Relaxed structures from a DFT study of these cases:
- cleavage on the (110) plane of ZnS (F-43m)
- the (110) surface of ZnS (F-43m); cut between atomic planes 1.91 Å apart, with Zn and S outermost on both sides

They can include metastable forms, forms that only their symmetry keeps from distorting, and reference structures, such as a clean host or a free molecule. Many lattices were held, and may come from another functional. Learned potentials proposed many of the starting structures, and made any amorphous part.

The crystal (ZnS), relaxed in r2SCAN with the lattice free:
{"group": "F-43m", "cell": {"a": 5.393}, "sites": [["S", "4d", 0.25, 0.25, 0.75], ["Zn", "4a", 0, 0, 0]]}

A slab (10 S and 10 Zn atoms), relaxed in r2SCAN with the first 4 atoms held:
20
Lattice="3.8134 0 0 0 5.3929 0 0 0 29.7" pbc="T T F"
Zn 0 0 13.877
S 1.907 1.348 13.877
Zn 1.907 2.696 15.783
S 0 4.045 15.783
S 1.916 1.423 6.129
Zn 0.009 0.361 6.682
Zn 1.914 2.684 8.071
S 0.007 4.035 8.18
S 1.91 1.358 10.044
Zn 0.004 0.001 10.098
Zn 1.904 2.688 11.963
S 3.813 4.037 11.981
S 1.908 1.342 17.679
Zn 0.002 5.388 17.696
Zn 1.905 2.699 19.564
S 3.812 4.053 19.61
S 1.904 1.338 21.476
Zn 3.811 5.381 21.576
Zn 1.904 3.06 22.969
S 3.81 4.122 23.521

The crystal (ZnS), relaxed in PBEsol with the lattice free:
{"group": "F-43m", "cell": {"a": 5.36}, "sites": [["S", "4c", 0.25, 0.25, 0.25], ["Zn", "4a", 0, 0, 0]]}
